Relaxed point defects in SrBi6P4O20 (P-1)

Each is one defect in a periodic cell, named by the atoms that it adds and removes. Nearby atoms may have rearranged, and its site needn't be the most stable one. Unless it was free, the lattice is the bulk crystal's, which may come from another functional.

One interstitial O atom (Bi18O61P12Sr3, charge -1, atomic moments summing to 0.9 μB), loosely relaxed in r2SCAN:
94
Lattice="-3.5701 -3.878 -8.6553 -7.5216 -3.164 8.6174 -9.8454 7.0768 -0.0111" pbc="T T T"
O -12.157 1.412 -7.403
P -9.4 -1.883 -6.445
O -3.526 -2.888 -6.213
O -9.886 -0.505 -5.957
Bi -5.905 -2.738 -5.837
O -8.186 -2.335 -5.611
O -9.876 2.269 -5.544
O -12.666 0.447 -5.103
O -5.814 0.372 -5.035
Bi -15.628 0.767 -4.438
Bi -8.677 0.759 -4.449
Bi -11.761 2.475 -4.239
O -7.683 2.816 -3.612
O -14.653 2.855 -3.618
O -17.547 0.944 -3.251
O -10.577 0.982 -3.199
O -9.301 -1.482 -3.103
O -2.311 -1.499 -2.938
Bi -11.532 -1.09 -2.855
Bi -4.555 -1.114 -2.861
O -7.668 -3.363 -2.751
O -10.501 3.689 -2.699
O -13.928 -0.965 -2.446
O -6.948 -0.972 -2.423
P -8.105 -1.974 -2.26
P -10.928 5.066 -2.173
P -11.362 -4.341 -2.128
O -12.843 2.048 -2.125
O -5.864 2.013 -2.106
P -14.256 2.69 -2.126
P -7.268 2.66 -2.129
O -9.971 -5.021 -2.039
O -11.369 -2.942 -1.455
O -7.255 4.056 -1.478
O -4.402 -3.004 -1.444
O -15.206 1.719 -1.417
O -8.232 1.719 -1.39
O -18.251 -0.392 -0.984
O -11.38 -0.314 -0.879
O -4.393 -0.348 -0.856
O -15.422 -2.06 -0.802
O -8.474 -1.992 -0.77
Bi -3.581 1.756 -0.782
Bi -17.542 1.712 -0.689
Bi -10.539 1.764 -0.709
O -11.256 5.002 -0.675
Sr -11.058 -7.002 -0.029
Sr -13.938 0.004 -0.032
Sr -6.958 0.016 -0.033
Bi -17.334 -1.734 0.634
Bi -10.35 -1.773 0.685
Bi -3.352 -1.722 0.744
O -12.448 2.012 0.709
O -5.484 2.045 0.716
O -10.043 -4.193 0.82
O -16.38 0.326 0.755
O -9.491 0.381 0.831
O -2.517 0.365 0.831
O -18.922 1.12 1.038
O -5.726 -1.702 1.342
O -16.466 3.011 1.344
O -13.642 -4.041 1.414
O -12.694 -1.695 1.384
O -9.592 2.989 1.479
O -8.101 -2.095 2.047
O -15.087 -2.022 2.013
P -13.675 -2.652 2.078
P -6.669 -2.686 2.051
P -9.538 4.41 2.063
O -10.936 5.082 2.078
P -9.93 -4.971 2.208
P -12.797 1.99 2.205
O -13.954 1.002 2.393
O -6.958 0.959 2.384
Bi -16.42 1.153 2.749
O -13.219 3.395 2.674
Bi -9.34 1.068 2.842
O -10.62 -3.729 3.029
O -11.593 1.503 3.036
O -10.328 -0.963 3.145
O -3.377 -0.938 3.126
O -18.519 2.013 3.171
O -6.255 -2.85 3.533
Bi -9.189 -2.599 4.212
Bi -12.242 -0.733 4.334
Bi -5.299 -0.728 4.39
O -8.11 -0.272 5.035
O -11.109 -2.219 5.493
O -12.693 2.35 5.519
Bi -14.933 2.753 5.707
O -11.022 0.506 5.866
O -17.304 2.913 6.256
P -11.492 1.884 6.366
O -8.793 -1.403 7.226

One interstitial Sr atom (Bi18O60P12Sr4, charge +2), loosely relaxed in r2SCAN:
94
Lattice="-3.5701 -3.878 -8.6553 -7.5216 -3.164 8.6174 -9.8454 7.0768 -0.0111" pbc="T T T"
O -12.077 1.476 -7.22
O -6.52 -0.765 -6.866
P -9.398 -1.895 -6.434
O -3.58 -2.911 -6.29
O -9.736 -0.481 -5.943
Bi -6.07 -2.898 -5.704
O -8.257 -2.507 -5.596
O -9.865 2.277 -5.456
O -12.705 0.34 -5.048
Bi -15.595 0.663 -4.418
Bi -8.685 0.819 -4.319
Bi -11.778 2.496 -4.293
O -14.681 2.785 -3.622
O -17.49 0.937 -3.209
O -9.313 -1.45 -3.08
O -2.355 -1.541 -3.105
O -10.614 1.01 -3.149
Bi -4.61 -1.13 -2.888
O -7.681 -3.358 -2.775
Bi -11.549 -1.034 -2.84
O -10.533 3.676 -2.766
O -6.947 -0.961 -2.461
O -13.941 -0.912 -2.397
P -11.338 -4.464 -2.317
P -8.101 -1.967 -2.28
P -10.991 5.067 -2.283
O -9.937 -5.089 -2.241
P -15.037 -1.977 -2.211
O -12.85 2.079 -2.092
O -5.837 2.082 -2.053
P -14.271 2.696 -2.127
P -7.266 2.718 -2.088
O -11.36 -3.079 -1.62
O -4.449 -2.969 -1.497
O -8.241 1.716 -1.456
O -15.214 1.745 -1.372
O -7.286 4.08 -1.378
O -18.353 -0.335 -0.883
O -4.455 -0.347 -0.893
Bi -3.807 1.726 -0.887
O -8.425 -1.993 -0.77
O -11.339 -0.29 -0.85
Bi -17.496 1.76 -0.792
Bi -10.608 1.863 -0.815
O -11.344 5.001 -0.787
O -15.378 -2.049 -0.717
Sr -13.925 0.047 -0.009
Sr -6.951 0.025 -0.035
Sr -9.783 6.862 -0.025
Sr -12.031 -4.066 0.518
O -9.628 -5.049 0.682
Bi -17.297 -1.72 0.722
Bi -3.352 -1.724 0.74
O -5.494 1.999 0.72
O -12.444 2.089 0.693
Bi -10.117 -1.519 0.76
O -16.508 0.386 0.793
O -9.414 0.463 0.836
O -2.52 0.435 0.874
O -12.766 -1.829 1.311
O -5.7 -1.712 1.353
O -16.536 3.011 1.366
O -9.473 3.015 1.426
P -6.676 -2.68 2.041
O -8.09 -2.012 2.011
O -10.901 5.041 2.046
P -9.499 4.393 2.11
P -9.914 -5.103 2.201
P -13.826 -2.477 2.225
O -15.129 -1.68 2.155
P -12.787 2.058 2.186
O -13.885 0.996 2.388
O -7.028 1.035 2.385
O -10.451 -3.707 2.62
O -13.292 3.435 2.656
Bi -16.296 1.117 2.779
Bi -9.307 1.229 2.853
O -18.56 1.568 3.024
O -11.563 1.661 3.038
O -3.353 -1.021 3.12
O -10.359 -0.901 3.077
O -6.322 -2.851 3.538
O -13.339 -2.534 3.685
Bi -9.241 -2.464 4.186
Bi -5.305 -0.808 4.342
Bi -12.251 -0.569 4.358
O -8.179 -0.444 4.87
O -15.121 -0.248 5.033
O -11.142 -2.173 5.45
O -12.697 2.302 5.601
Bi -14.936 2.768 5.798
O -10.951 0.532 5.95
O -17.361 2.908 6.17
O -8.72 -1.513 7.13

One interstitial Bi atom (Bi19O60P12Sr3, charge +5), loosely relaxed in r2SCAN:
94
Lattice="-3.5701 -3.878 -8.6553 -7.5216 -3.164 8.6174 -9.8454 7.0768 -0.0111" pbc="T T T"
Sr -13.42 3.191 -8.583
O -12.1 1.497 -7.178
P -9.395 -1.826 -6.321
O -3.588 -2.918 -6.165
O -9.854 -0.438 -5.828
Bi -5.977 -2.811 -5.693
O -8.201 -2.327 -5.487
O -9.808 2.227 -5.55
O -12.853 0.303 -5.087
Bi -11.745 2.459 -4.401
Bi -8.63 0.766 -4.338
Bi -8.781 -4.599 -4.157
O -14.637 2.503 -3.753
O -2.191 -1.062 -3.172
O -10.557 1.013 -3.227
O -17.465 0.971 -3.076
O -9.37 -1.479 -3.025
Bi -4.654 -0.924 -2.984
Bi -11.648 -0.992 -2.936
O -10.758 3.83 -2.794
O -7.511 -3.237 -2.717
O -6.993 -0.788 -2.721
P -8.062 -1.832 -2.354
O -14.043 -0.894 -2.423
P -14.136 2.505 -2.298
P -10.971 5.253 -2.288
O -12.805 1.761 -2.225
P -11.41 -4.479 -2.078
O -5.925 2.169 -2.06
P -7.352 2.77 -2.147
O -9.981 -5.064 -2.03
O -13.956 3.994 -1.896
O -11.428 -2.993 -1.746
O -8.351 1.742 -1.592
O -7.454 4.097 -1.383
O -15.158 1.909 -1.313
O -4.894 -0.801 -0.855
O -11.419 -0.335 -0.917
Bi -10.659 1.793 -0.86
O -15.217 -2.387 -0.772
O -8.15 -1.83 -0.788
O -18.463 -0.388 -0.819
O -11.446 5.258 -0.835
Bi -17.727 1.587 -0.734
Bi -5.952 -2.796 -0.489
Sr -14.022 0 -0.035
Sr -7.011 0.412 -0.039
Bi -10.482 -1.641 0.632
O -12.528 2.054 0.623
O -9.646 -4.967 0.772
Bi -17.353 -1.786 0.827
O -16.533 0.347 0.803
O -9.59 0.387 0.791
O -5.421 2.177 0.845
Bi -3.13 -1.677 0.897
O -2.625 0.433 0.922
O -12.675 -1.694 1.229
O -9.518 3.022 1.346
O -13.668 -4.007 1.451
O -5.987 -1.631 1.515
O -16.522 3.094 1.582
O -15.037 -1.92 2.007
O -10.953 5.061 1.958
P -13.644 -2.562 2.057
P -12.868 2.044 2.114
P -9.55 4.382 2.062
P -9.967 -5.069 2.268
P -6.728 -2.668 2.4
O -13.938 0.962 2.366
O -6.992 1.063 2.422
O -8.202 -2.172 2.501
O -13.384 3.428 2.558
Bi -9.435 1.207 2.743
O -10.493 -3.69 2.797
Bi -16.315 1.059 2.822
O -11.641 1.689 2.994
O -10.533 -0.891 3.053
O -18.593 1.553 3.063
O -3.354 -0.994 3.173
O -13.207 -2.656 3.528
O -6.141 -2.791 3.786
Bi -9.54 -2.332 4.21
Bi -12.088 4.43 4.251
Bi -12.452 -0.464 4.404
O -15.165 -0.165 4.959
O -8.286 -0.784 5.058
O -11.235 -2.09 5.471
O -10.852 0.522 5.722
O -12.75 2.146 5.659
Bi -15.01 2.728 5.826
O -17.25 2.966 6.253
P -11.433 1.79 6.376
O -8.789 -1.381 7.476
Bi -11.022 -0.926 8.18

One interstitial Bi atom (Bi19O60P12Sr3, charge +3), loosely relaxed in r2SCAN:
94
Lattice="-3.5701 -3.878 -8.6553 -7.5216 -3.164 8.6174 -9.8454 7.0768 -0.0111" pbc="T T T"
O -12.079 1.465 -7.168
O -6.436 -0.82 -6.96
P -9.391 -1.908 -6.405
O -3.565 -2.973 -6.28
O -9.743 -0.496 -5.917
Bi -6.054 -2.989 -5.698
O -8.226 -2.493 -5.58
O -9.838 2.277 -5.46
O -12.723 0.294 -5.021
Bi -15.614 0.603 -4.417
Bi -8.684 0.807 -4.312
Bi -11.764 2.492 -4.314
O -14.685 2.743 -3.662
O -17.513 0.924 -3.189
O -10.614 1.005 -3.167
O -2.368 -1.555 -3.12
O -9.338 -1.488 -3.075
Bi -4.619 -1.138 -2.904
Bi -11.555 -0.983 -2.852
O -7.679 -3.374 -2.766
O -10.525 3.678 -2.799
O -6.966 -0.962 -2.489
O -13.966 -0.919 -2.421
P -11.356 -4.478 -2.259
P -8.106 -1.978 -2.289
P -11.005 5.056 -2.295
O -9.957 -5.071 -2.209
P -15.054 -1.989 -2.211
P -14.279 2.676 -2.165
O -12.858 2.064 -2.11
P -7.269 2.705 -2.095
O -5.844 2.063 -2.038
O -11.412 -3.087 -1.528
O -4.471 -2.989 -1.54
O -8.257 1.701 -1.487
O -15.226 1.726 -1.406
O -7.306 4.062 -1.376
O -4.469 -0.378 -0.899
O -18.374 -0.349 -0.87
Bi -3.823 1.699 -0.853
O -8.412 -1.993 -0.772
O -11.321 -0.272 -0.849
Bi -17.477 1.738 -0.825
Bi -10.601 1.89 -0.806
O -11.364 4.949 -0.802
O -15.387 -2.041 -0.716
Sr -6.936 0.035 -0.052
Sr -13.922 0.064 -0.054
Sr -9.821 6.802 0.013
Bi -11.955 -3.983 0.536
O -9.674 -5.023 0.681
Bi -3.389 -1.777 0.717
Bi -17.309 -1.728 0.706
Bi -10.062 -1.483 0.732
O -5.494 1.995 0.745
O -12.433 2.074 0.698
O -16.493 0.371 0.781
O -9.379 0.486 0.828
O -2.546 0.358 0.878
O -12.76 -1.9 1.214
O -5.715 -1.708 1.355
O -16.521 3.004 1.363
O -9.471 3.003 1.429
P -6.683 -2.688 2.038
O -8.108 -2.038 2.002
O -15.126 -1.754 2.102
P -9.506 4.371 2.137
O -10.911 5.012 2.066
P -9.93 -5.132 2.212
P -13.823 -2.515 2.184
P -12.787 2.02 2.188
O -13.859 0.924 2.37
O -7.007 1.005 2.422
O -10.52 -3.749 2.638
O -13.33 3.38 2.665
Bi -16.269 1.113 2.762
Bi -9.301 1.23 2.857
O -18.554 1.58 3.006
O -11.559 1.651 3.05
O -3.384 -1.072 3.126
O -10.361 -0.906 3.065
O -6.344 -2.842 3.542
O -13.31 -2.565 3.619
Bi -9.258 -2.476 4.169
Bi -5.306 -0.817 4.341
Bi -12.239 -0.564 4.384
O -8.265 -0.463 4.962
O -15.095 -0.255 5.02
O -11.13 -2.183 5.453
O -12.722 2.263 5.598
Bi -14.966 2.75 5.811
O -10.961 0.514 5.971
O -17.392 2.922 6.185
O -8.715 -1.492 7.283

One interstitial Bi atom (Bi19O60P12Sr3, charge +2, atomic moments summing to 0.8 μB), loosely relaxed in r2SCAN:
94
Lattice="-3.5701 -3.878 -8.6553 -7.5216 -3.164 8.6174 -9.8454 7.0768 -0.0111" pbc="T T T"
O -12.081 1.455 -7.248
O -6.565 -0.752 -6.683
O -3.532 -2.972 -6.201
O -9.717 -0.516 -5.926
Bi -6.006 -2.933 -5.683
O -8.241 -2.571 -5.646
O -9.897 2.266 -5.448
O -12.678 0.324 -5.065
Bi -15.578 0.612 -4.43
Bi -8.72 0.809 -4.303
Bi -11.802 2.508 -4.29
O -14.678 2.735 -3.626
O -17.466 0.901 -3.242
O -9.325 -1.483 -3.086
O -2.344 -1.508 -3.076
O -10.633 0.984 -3.146
Bi -4.613 -1.16 -2.883
O -7.651 -3.361 -2.835
Bi -11.56 -1.033 -2.85
O -10.574 3.663 -2.732
O -6.961 -0.965 -2.467
P -11.258 -4.5 -2.351
O -13.962 -0.905 -2.395
O -9.849 -5.078 -2.251
P -8.098 -1.995 -2.303
P -10.987 5.068 -2.255
P -15.037 -1.987 -2.197
O -12.864 2.022 -2.086
O -5.87 2.108 -2.094
P -14.273 2.658 -2.128
P -7.31 2.724 -2.088
O -11.351 -3.133 -1.591
O -4.429 -2.999 -1.518
O -15.229 1.737 -1.358
O -8.247 1.696 -1.445
O -7.322 4.076 -1.363
Bi -3.919 1.726 -0.954
O -4.486 -0.396 -0.886
O -18.351 -0.341 -0.888
O -8.419 -2.062 -0.792
O -11.356 -0.346 -0.845
Bi -17.511 1.767 -0.759
Bi -10.61 1.798 -0.787
O -11.344 5.027 -0.761
O -15.389 -2.043 -0.707
Sr -6.974 -0.023 -0.028
Sr -13.944 0.058 -0.007
Sr -9.785 6.915 0.011
Bi -12.494 -4.021 0.266
O -9.608 -5.073 0.707
Bi -17.334 -1.725 0.699
Bi -3.34 -1.721 0.731
O -5.518 2.01 0.702
O -12.443 2.071 0.688
Bi -10.11 -1.645 0.774
O -16.53 0.373 0.799
O -9.429 0.389 0.826
O -2.482 0.473 0.876
O -12.799 -1.9 1.278
O -5.7 -1.728 1.379
O -16.522 2.991 1.35
O -9.446 2.982 1.412
P -6.681 -2.709 2.042
O -8.099 -2.049 1.997
O -10.893 4.994 2.04
P -9.485 4.362 2.095
P -9.937 -5.098 2.21
O -15.125 -1.633 2.182
P -12.776 2.046 2.184
P -5.817 1.956 2.214
P -13.844 -2.438 2.302
O -13.842 0.959 2.407
O -7.021 1.009 2.364
O -13.305 3.419 2.641
O -10.456 -3.712 2.675
Bi -16.335 1.103 2.789
Bi -9.283 1.185 2.828
O -18.555 1.598 3.043
O -11.533 1.696 3.032
O -3.306 -1.043 3.098
O -10.365 -0.924 3.075
O -6.344 -2.892 3.54
O -13.312 -2.419 3.73
Bi -9.265 -2.503 4.207
Bi -5.265 -0.835 4.299
Bi -12.226 -0.502 4.351
O -8.078 -0.427 4.846
O -15.194 -0.233 5.045
O -11.164 -2.176 5.442
O -12.7 2.231 5.597
Bi -14.948 2.767 5.787
O -10.914 0.522 5.992
O -17.338 2.882 6.189
O -8.647 -1.595 7.032

One interstitial P atom (Bi18O60P13Sr3, charge +5), loosely relaxed in r2SCAN:
94
Lattice="-3.5701 -3.878 -8.6553 -7.5216 -3.164 8.6174 -9.8454 7.0768 -0.0111" pbc="T T T"
Sr -13.404 3.216 -8.608
O -6.369 -0.969 -7.246
O -12.156 1.478 -7.244
P -9.406 -1.872 -6.388
O -3.459 -2.941 -6.13
O -9.773 -0.46 -5.889
Bi -6.016 -2.848 -5.726
O -8.235 -2.452 -5.563
O -9.848 2.326 -5.478
O -12.687 0.458 -4.989
Bi -15.575 0.712 -4.386
Bi -8.71 0.798 -4.36
Bi -11.778 2.519 -4.249
O -14.623 2.856 -3.598
O -10.598 1.002 -3.191
O -9.305 -1.404 -3.147
O -17.498 0.95 -3.149
O -2.377 -1.611 -2.988
Bi -11.613 -1.047 -3.019
O -7.626 -3.301 -2.848
Bi -4.636 -1.365 -2.678
O -10.48 3.683 -2.653
O -13.999 -0.927 -2.459
O -6.948 -0.901 -2.489
P -8.095 -1.919 -2.348
P -11.358 -4.439 -2.152
P -15.011 -2.034 -2.17
P -11.001 5.041 -2.171
O -9.952 -5.082 -2.078
O -12.857 1.991 -2.079
P -14.265 2.622 -2.107
O -5.856 2.252 -1.982
P -7.306 2.807 -2.005
O -11.345 -2.98 -1.669
O -15.264 1.653 -1.468
O -8.271 1.736 -1.499
O -14.295 3.974 -1.347
O -7.433 4.141 -1.256
O -11.383 -0.333 -1.016
O -8.419 -2.007 -0.845
O -4.395 -0.367 -0.843
O -18.391 -0.268 -0.802
Bi -17.502 1.801 -0.769
Bi -10.576 1.777 -0.838
O -15.409 -2.019 -0.707
O -11.266 5.062 -0.674
Bi -3.595 1.76 -0.547
Sr -13.946 0.105 -0.055
Sr -6.952 0.044 -0.039
Bi -10.358 -1.779 0.299
Bi -17.391 -1.682 0.73
O -9.522 0.301 0.719
O -12.468 2.097 0.744
O -9.668 -4.851 0.758
O -12.805 -1.924 0.804
Bi -3.343 -1.793 0.803
O -16.505 0.418 0.81
O -5.477 2.028 0.774
O -2.555 0.327 0.916
O -16.414 3.058 1.352
O -5.724 -1.628 1.543
O -9.409 2.962 1.561
P -13.745 -2.658 1.709
P -6.695 -2.674 2.078
O -8.145 -2.125 2.135
O -15.01 -1.922 2.072
O -10.951 4.941 2.113
P -9.953 -5.027 2.224
P -12.799 2.082 2.225
P -9.506 4.389 2.16
O -7.044 1.066 2.421
O -13.878 0.983 2.493
O -10.679 -3.639 2.705
Bi -9.338 1.062 2.667
O -13.324 3.435 2.735
O -10.955 -1.178 2.784
Bi -16.308 1.172 2.769
O -11.582 1.666 3.103
O -18.561 1.97 3.101
O -12.965 -2.74 3.183
O -3.324 -0.97 3.195
P -11.429 -2.464 3.403
O -6.403 -2.942 3.637
Bi -8.513 -2.747 4.429
Bi -5.243 -0.718 4.411
Bi -12.694 0.016 4.576
O -11.243 -2.447 4.9
O -8.145 -0.588 4.972
O -15.061 -0.059 5.082
O -12.759 2.068 5.599
Bi -14.976 2.834 5.891
O -10.943 0.476 5.973
O -17.43 2.984 6.139
O -8.782 -1.449 7.262

One interstitial P atom (Bi18O60P13Sr3, charge +4, atomic moments summing to 0.7 μB), loosely relaxed in r2SCAN:
94
Lattice="-3.5701 -3.878 -8.6553 -7.5216 -3.164 8.6174 -9.8454 7.0768 -0.0111" pbc="T T T"
Sr -3.561 -3.855 -8.603
O -6.397 -0.995 -7.284
O -12.163 1.462 -7.26
P -9.39 -1.879 -6.389
O -3.457 -2.956 -6.13
O -9.788 -0.477 -5.895
Bi -6.009 -2.861 -5.739
O -8.208 -2.43 -5.562
O -9.835 2.322 -5.508
O -12.701 0.526 -4.968
Bi -15.575 0.717 -4.392
Bi -8.718 0.776 -4.333
Bi -11.747 2.546 -4.194
O -14.662 2.873 -3.594
O -9.309 -1.394 -3.158
O -17.51 0.948 -3.152
O -10.555 1.042 -3.201
Bi -11.698 -0.992 -3.057
O -2.384 -1.607 -2.986
O -7.624 -3.293 -2.866
Bi -4.655 -1.382 -2.676
O -10.426 3.744 -2.678
O -14.051 -0.904 -2.468
O -6.952 -0.895 -2.495
P -8.105 -1.913 -2.359
P -11.374 -4.401 -2.166
P -15.034 -2.036 -2.178
P -10.993 5.068 -2.181
O -9.958 -5.028 -2.092
O -12.874 2.003 -2.096
P -14.281 2.622 -2.112
O -5.821 2.268 -1.992
P -7.277 2.802 -2.015
O -11.386 -2.939 -1.726
O -15.271 1.647 -1.466
O -8.223 1.721 -1.506
O -14.315 3.968 -1.337
O -7.425 4.135 -1.267
O -8.418 -2.018 -0.858
O -11.429 -0.262 -0.939
O -4.402 -0.381 -0.846
O -18.4 -0.263 -0.804
Bi -17.503 1.799 -0.759
O -15.41 -2.043 -0.711
Bi -10.484 1.753 -0.672
O -11.262 5.082 -0.683
Bi -3.607 1.752 -0.569
Sr -13.91 0.111 -0.067
Sr -6.978 0.026 -0.011
Bi -10.343 -1.661 0.32
O -9.451 0.339 0.7
O -9.648 -4.903 0.755
O -12.827 -1.949 0.79
Bi -3.332 -1.805 0.789
Bi -17.393 -1.682 0.755
O -16.501 0.413 0.805
O -5.473 2.018 0.769
O -12.441 2.112 0.774
O -2.555 0.316 0.899
O -16.397 3.037 1.348
O -5.706 -1.653 1.536
O -9.404 2.943 1.628
P -13.772 -2.685 1.68
O -15.032 -1.947 2.048
P -6.681 -2.694 2.071
O -8.128 -2.144 2.112
O -10.957 4.931 2.109
P -9.95 -5.045 2.219
P -9.504 4.385 2.174
P -12.782 2.081 2.253
O -6.988 1.009 2.421
O -13.868 0.976 2.49
O -10.687 -3.656 2.671
O -11.042 -1.208 2.766
Bi -16.302 1.151 2.772
O -13.332 3.43 2.752
Bi -9.207 1.077 2.922
O -18.56 1.975 3.101
O -13.003 -2.817 3.162
O -3.326 -0.97 3.185
O -11.587 1.668 3.151
P -11.474 -2.508 3.376
O -6.406 -2.955 3.633
Bi -8.529 -2.749 4.394
Bi -5.242 -0.714 4.416
Bi -12.675 0.013 4.535
O -11.278 -2.489 4.872
O -8.158 -0.604 4.95
O -15.041 -0.073 5.071
O -12.787 2.055 5.605
O -10.937 0.492 5.944
Bi -14.986 2.826 5.895
O -17.447 3.043 6.143
O -8.78 -1.418 7.264

O in place of one Sr atom (Bi18O61P12Sr2, charge -2), loosely relaxed in r2SCAN:
93
Lattice="-3.5701 -3.878 -8.6553 -7.5216 -3.164 8.6174 -9.8454 7.0768 -0.0111" pbc="T T T"
O -12.129 1.48 -7.079
P -9.408 -1.841 -6.416
O -3.661 -2.849 -6.326
O -9.923 -0.479 -5.908
Bi -5.9 -2.687 -5.785
O -8.202 -2.253 -5.556
O -9.819 2.204 -5.534
O -12.797 0.203 -5.031
Bi -8.661 0.71 -4.407
Bi -15.609 0.755 -4.393
Bi -11.769 2.376 -4.408
O -14.603 2.85 -3.599
O -10.596 0.913 -3.222
O -17.561 0.998 -3.176
O -2.317 -1.633 -3.103
O -10.393 3.649 -3.108
O -9.307 -1.524 -3.036
Bi -11.569 -1.138 -2.835
Bi -4.553 -1.107 -2.803
O -7.624 -3.356 -2.678
P -10.825 4.997 -2.537
O -13.933 -0.943 -2.378
O -6.952 -0.947 -2.416
P -15.069 -1.977 -2.235
P -8.085 -1.97 -2.21
O -9.93 -4.98 -2.123
P -11.364 -4.388 -2.104
O -12.786 2.09 -2.098
O -5.88 2.058 -2.075
P -14.209 2.709 -2.102
P -7.294 2.68 -2.144
O -8.271 1.711 -1.452
O -7.34 4.067 -1.485
O -11.368 -2.998 -1.419
O -4.36 -2.966 -1.447
O -15.176 1.77 -1.378
O -10.959 4.639 -0.997
O -18.312 -0.344 -0.901
O -11.405 -0.347 -0.86
O -4.429 -0.299 -0.855
O -15.438 -2.041 -0.752
Bi -10.615 1.726 -0.757
O -8.428 -1.975 -0.714
Bi -17.71 1.767 -0.746
Bi -3.499 1.763 -0.705
O -11.37 5.968 -0.457
Sr -14.018 0.024 0.015
Sr -6.922 0.086 -0.039
O -9.622 -4.774 0.688
Bi -17.442 -1.71 0.696
O -12.474 2.064 0.737
Bi -10.314 -1.785 0.753
Bi -3.286 -1.641 0.754
O -16.566 0.375 0.848
O -9.542 0.351 0.824
O -5.49 2.115 0.752
O -2.818 0.475 0.971
O -5.781 -1.662 1.332
O -13.593 -3.995 1.435
O -12.666 -1.643 1.391
O -9.497 2.989 1.376
O -16.537 3.047 1.471
P -10.022 -5.037 2.139
P -13.631 -2.609 2.098
P -6.696 -2.616 2.09
O -15.047 -1.995 2.064
O -8.134 -2.02 2.099
P -9.56 4.342 2.12
O -10.996 4.905 2.132
P -12.829 2.015 2.234
O -13.967 0.991 2.397
O -6.959 0.987 2.394
O -10.406 -3.674 2.776
Bi -16.409 1.143 2.827
Bi -9.357 1.131 2.804
O -13.292 3.377 2.765
O -18.665 1.432 2.903
O -11.603 1.538 3.043
O -10.351 -0.925 3.16
O -3.328 -0.917 3.2
O -13.241 -2.765 3.591
O -6.272 -2.711 3.581
Bi -9.171 -2.413 4.281
Bi -12.269 -0.691 4.4
Bi -5.28 -0.679 4.397
O -15.165 -0.353 4.969
O -8.143 -0.303 5.04
O -11.098 -2.209 5.473
O -12.698 2.353 5.569
Bi -14.956 2.821 5.769
O -11.005 0.537 5.902
O -17.312 2.907 5.856
O -8.794 -1.462 7.178

O in place of one Sr atom (Bi18O61P12Sr2, charge -1, atomic moments summing to 0.8 μB), loosely relaxed in r2SCAN:
93
Lattice="-3.5701 -3.878 -8.6553 -7.5216 -3.164 8.6174 -9.8454 7.0768 -0.0111" pbc="T T T"
O -12.133 1.488 -7.114
P -9.415 -1.85 -6.41
O -3.652 -2.831 -6.296
O -9.929 -0.483 -5.908
Bi -5.897 -2.654 -5.802
O -8.206 -2.256 -5.552
O -9.826 2.201 -5.524
O -12.794 0.235 -5.042
Bi -8.671 0.705 -4.418
Bi -15.61 0.757 -4.38
Bi -11.793 2.336 -4.409
O -14.641 2.806 -3.617
O -10.61 0.902 -3.213
O -17.537 1.012 -3.176
O -2.326 -1.63 -3.056
O -10.379 3.633 -3.053
O -9.302 -1.537 -3.037
Bi -11.568 -1.168 -2.836
Bi -4.609 -1.105 -2.784
O -7.61 -3.356 -2.681
P -10.793 5.02 -2.632
O -13.918 -0.941 -2.384
O -6.952 -0.942 -2.412
P -15.054 -1.977 -2.244
P -8.081 -1.974 -2.206
P -7.3 2.677 -2.153
O -9.929 -4.984 -2.111
P -11.373 -4.403 -2.083
O -12.79 2.107 -2.129
O -5.882 2.059 -2.088
P -14.227 2.695 -2.117
O -4.401 -2.981 -1.465
O -8.27 1.706 -1.457
O -7.347 4.067 -1.493
O -11.378 -3.011 -1.401
O -15.168 1.738 -1.386
O -10.9 4.757 -0.974
O -18.285 -0.35 -0.922
O -11.402 -0.373 -0.863
O -15.441 -2.038 -0.767
O -4.441 -0.303 -0.847
Bi -10.61 1.679 -0.762
O -8.424 -1.982 -0.713
Bi -17.68 1.764 -0.721
Bi -3.54 1.759 -0.699
O -11.286 5.941 -0.435
Sr -14.023 0.001 0.024
Sr -6.95 0.082 -0.027
O -9.59 -4.787 0.701
Bi -10.328 -1.801 0.742
Bi -17.444 -1.717 0.679
O -12.476 2.032 0.703
O -9.545 0.349 0.82
O -16.565 0.368 0.848
O -5.501 2.1 0.754
Bi -3.435 -1.654 0.981
O -2.853 0.458 0.982
O -13.591 -4.002 1.441
O -12.663 -1.651 1.393
O -5.715 -1.664 1.353
O -9.513 3.003 1.371
O -16.501 3.054 1.481
P -13.629 -2.61 2.104
P -6.666 -2.622 2.114
O -15.041 -1.992 2.064
O -8.071 -1.979 2.082
P -9.563 4.36 2.104
O -10.995 4.935 2.118
P -10.007 -5.025 2.151
P -12.834 2.021 2.198
O -13.971 1.006 2.395
O -6.963 0.974 2.405
O -13.294 3.411 2.685
O -10.398 -3.647 2.753
Bi -16.409 1.12 2.823
Bi -9.371 1.143 2.795
O -18.659 1.462 2.945
O -11.612 1.576 3.029
O -10.358 -0.902 3.143
O -3.365 -0.951 3.161
O -13.244 -2.77 3.597
O -6.239 -2.705 3.596
Bi -9.197 -2.368 4.261
Bi -12.279 -0.696 4.411
Bi -5.31 -0.671 4.44
O -15.168 -0.357 4.96
O -8.151 -0.312 5.06
O -11.102 -2.209 5.47
O -12.673 2.37 5.546
Bi -14.902 2.827 5.754
O -17.296 2.93 5.782
O -11.005 0.537 5.887
O -8.796 -1.483 7.199
